Relaxed structures: P63/mmc LaSeF(10-12) on P63/mmc YSF(0001)

2 cells of LaSeF(10-12) on 6 of YSF(0001), with [1-210] along [1-210]; the film is strained by −4.2% and −4.6% in the plane and +4.5% along its normal. The learned potential PET-MAD placed the film on the substrate, for up to three pairs of terminations. DFT then relaxed up to 6 Å on each side of the interface, with the rest of the substrate held and the rest of the film rigid, and the same atoms of each slab alone.

The interface (64 F, 28 La, 36 S, 28 Se and 36 Y atoms), relaxed in r2SCAN+rVV10:
192
Lattice="2.0133 3.4872 0 -18.1198 10.4615 0 0 0 60.48" pbc="T T F"
F -0.243 0.143 7.945
F -4.237 2.468 7.873
F -6.283 3.63 7.945
F -10.277 5.955 7.873
F -12.323 7.117 7.945
F -16.317 9.443 7.873
Y -4.265 4.778 8.248
Y -10.305 8.265 8.248
Y -16.345 11.752 8.248
S 0.027 4.632 10.816
S -4.038 4.656 10.757
S -10.078 8.143 10.757
S -6.013 8.119 10.816
S -16.118 11.631 10.757
S -12.053 11.606 10.816
Y -1.958 3.451 12.19
Y -7.998 6.939 12.19
Y -14.038 10.426 12.19
Y 1.96 3.517 12.274
Y -4.08 7.004 12.274
Y -10.12 10.492 12.274
S -4.027 2.325 13.676
S 0 2.325 13.676
S -10.067 5.812 13.676
S -6.04 5.812 13.676
S -16.107 9.299 13.676
S -12.08 9.299 13.676
F 0 0 16.411
F -2.013 1.162 16.411
Y -4.027 2.325 16.411
Y 0 2.325 16.411
F -6.04 3.487 16.411
F -2.013 3.487 16.411
F -8.053 4.65 16.411
F -4.027 4.65 16.411
Y -10.067 5.812 16.411
Y -6.04 5.812 16.411
F -12.08 6.974 16.411
F -8.053 6.974 16.411
F -14.093 8.137 16.411
F -10.067 8.137 16.411
Y -16.107 9.299 16.411
Y -12.08 9.299 16.411
F -14.093 10.462 16.411
F -16.106 11.624 16.411
S -4.027 2.325 19.145
S 0 2.325 19.145
S -10.067 5.812 19.145
S -6.04 5.812 19.145
S -16.107 9.299 19.145
S -12.08 9.299 19.145
Y 0 0 20.588
Y -6.04 3.487 20.588
Y -2.013 3.487 20.588
Y -12.08 6.974 20.588
Y -8.053 6.974 20.588
Y -14.093 10.462 20.588
S -2.013 1.162 22.03
S -8.053 4.65 22.03
S -4.027 4.65 22.03
S -14.093 8.137 22.03
S -10.067 8.137 22.03
S -16.106 11.624 22.03
F 0 0 24.765
Y -2.013 1.162 24.765
F -4.027 2.325 24.765
F 0 2.325 24.765
F -6.04 3.487 24.765
F -2.013 3.487 24.765
Y -8.053 4.65 24.765
Y -4.027 4.65 24.765
F -10.067 5.812 24.765
F -6.04 5.812 24.765
F -12.08 6.974 24.765
F -8.053 6.974 24.765
Y -14.093 8.137 24.765
Y -10.067 8.137 24.765
F -16.107 9.299 24.765
F -12.08 9.299 24.765
F -14.093 10.462 24.765
Y -16.106 11.624 24.765
S -13.941 8.195 27.435
S -4.042 4.487 27.504
S -6.062 8.102 27.481
S -10.044 8.183 27.538
S -16.164 11.737 27.51
S -0.031 4.602 27.556
Y -14.051 10.607 28.729
Y -4.107 6.834 28.826
Y -8.089 6.964 28.9
Y -1.946 3.366 29.012
Y -12.039 7.03 29.045
Y -18.087 10.507 29.147
S -15.874 9.388 30.346
S -12.142 9.428 30.311
S -6.073 5.6 30.415
S -0.005 2.375 30.498
S -2.232 5.724 30.502
S -9.971 5.768 30.452
Y -4.316 4.41 32.284
F -6.25 7.781 32.408
Y -13.91 9.307 32.398
F -10.794 10.88 32.554
F -2.359 3.319 32.721
Y -7.965 6.429 32.739
F -3.835 6.444 32.965
F -9.78 7.634 33.036
F -13.393 11.364 32.975
F -6.186 5.43 33.81
F -15.346 10.28 34.002
La -0.768 4.547 34.242
La -9.855 9.811 34.379
Se 1.694 3.07 34.982
Se -7.257 8.343 35.048
Se -3.793 4.01 35.113
Se -12.815 9.113 35.086
F -1.233 2.483 35.164
La -4.708 6.87 35.406
La -14.001 11.94 35.385
F -10.251 7.701 35.479
La 0.086 1.682 37.182
F -3.457 6.107 37.319
F -12.546 11.274 37.286
La -8.999 6.967 37.352
Se -0.853 4.574 37.619
Se -6.365 5.462 37.673
Se -15.474 10.605 37.718
Se -9.898 9.792 37.784
F 1.731 3.05 38.27
La -3.729 3.926 38.272
F -7.284 8.3 38.29
La -12.844 9.136 38.262
F -2.387 3.124 40.108
La -5.937 7.496 40.076
F -11.447 8.355 40.108
La -14.997 12.727 40.076
Se 0.203 1.631 40.59
Se -3.321 5.988 40.59
Se -8.857 6.861 40.59
Se -12.38 11.219 40.59
La -0.708 4.48 41.099
F -6.269 5.363 41.062
La -9.768 9.71 41.099
F -15.329 10.594 41.062
La -4.944 4.598 42.92
La -14.004 9.829 42.92
F 0.62 3.713 42.952
F -8.44 8.944 42.952
Se -2.327 3.09 43.434
Se -5.85 7.45 43.434
Se -11.387 8.32 43.434
Se -14.91 12.681 43.434
La 0.285 1.581 43.943
F -3.262 5.952 43.906
La -8.775 6.812 43.943
F -12.322 11.183 43.906
La -1.937 5.187 45.764
F -7.447 6.045 45.796
La -10.997 10.418 45.764
F -16.507 11.276 45.796
Se 0.679 3.679 46.278
Se -4.857 4.552 46.278
Se -8.381 8.909 46.278
Se -13.917 9.783 46.278
F -2.269 3.054 46.749
F -11.329 8.285 46.749
La -5.768 7.401 46.787
La -14.828 12.632 46.787
La -0.863 2.245 48.619
F -4.422 6.625 48.56
La -9.923 7.476 48.619
F -13.482 11.855 48.56
Se -1.799 5.109 49.078
Se -7.391 6.01 49.135
Se -10.859 10.339 49.078
Se -16.451 11.241 49.135
La -4.821 4.529 49.631
La -13.88 9.76 49.631
F 0.748 3.64 49.763
F -8.312 8.871 49.763
F -3.368 3.691 51.402
F -12.428 8.922 51.402
La -6.814 8.004 51.603
La -15.873 13.235 51.603
Se -4.26 6.526 51.812
Se -13.32 11.756 51.812
La -1.637 5.017 52.043
La -10.697 10.248 52.043
Se -0.812 2.218 52.302
Se -9.872 7.449 52.302
F -7.329 5.974 52.596
F -16.389 11.205 52.596

The strained slab of P63/mmc LaSeF(10-12) alone (28 F, 28 La and 28 Se atoms), relaxed in r2SCAN+rVV10:
84
Lattice="2.0133 3.4872 0 -18.1198 10.4615 0 0 0 32" pbc="T T F"
F -6.384 5.434 6.826
F -15.445 10.665 6.827
Se -3.845 3.968 7.132
Se -12.904 9.198 7.12
La -1 4.651 7.377
La -10.061 9.882 7.376
Se 1.611 3.143 7.617
Se -7.451 8.375 7.617
La -4.881 6.891 7.838
La -13.939 12.121 7.835
F -1.285 2.49 8.033
F -10.349 7.723 8.04
F -3.37 6.019 9.657
F -12.427 11.248 9.652
La 0.156 1.658 9.815
La -8.906 6.89 9.817
Se -6.319 5.396 10.288
Se -15.378 10.626 10.288
Se -0.834 4.555 10.368
Se -9.895 9.786 10.371
La -3.778 3.929 10.816
La -12.837 9.16 10.817
F -7.269 8.27 10.861
F -16.328 13.5 10.86
La -5.932 7.496 12.643
La -14.992 12.726 12.643
F -2.382 3.123 12.675
F -11.441 8.354 12.675
Se 0.208 1.63 13.158
Se -3.315 5.987 13.157
Se -8.851 6.861 13.158
Se -12.375 11.218 13.157
F -6.264 5.363 13.629
F -15.323 10.594 13.629
La -0.703 4.479 13.666
La -9.763 9.71 13.666
F 0.625 3.712 15.519
La -4.939 4.597 15.487
F -8.435 8.943 15.519
La -13.998 9.828 15.487
Se -2.322 3.089 16.001
Se -5.845 7.45 16.001
Se -11.382 8.32 16.001
Se -14.905 12.68 16.001
La 0.29 1.581 16.51
F -3.257 5.952 16.473
La -8.77 6.812 16.51
F -12.317 11.183 16.473
La -1.932 5.186 18.331
La -10.992 10.417 18.331
F -7.442 6.045 18.363
F -16.502 11.276 18.363
Se 0.684 3.678 18.845
Se -4.852 4.551 18.845
Se -8.375 8.909 18.845
Se -13.912 9.782 18.845
F -2.264 3.054 19.317
F -11.324 8.284 19.317
La -5.763 7.401 19.354
La -14.823 12.631 19.354
F -4.417 6.624 21.128
F -13.477 11.855 21.128
La -0.857 2.245 21.186
La -9.917 7.475 21.186
Se -1.793 5.108 21.645
Se -10.853 10.339 21.645
Se -7.386 6.01 21.702
Se -16.445 11.24 21.702
La -4.815 4.528 22.198
La -13.875 9.759 22.198
F 0.753 3.639 22.331
F -8.307 8.87 22.331
F -3.363 3.69 23.969
F -12.423 8.921 23.969
La -6.808 8.004 24.17
La -15.868 13.234 24.17
Se -4.255 6.525 24.379
Se -13.315 11.756 24.379
La -1.631 5.017 24.61
La -10.691 10.248 24.61
Se -0.806 2.218 24.869
Se -9.866 7.449 24.869
F -7.324 5.974 25.163
F -16.384 11.204 25.163
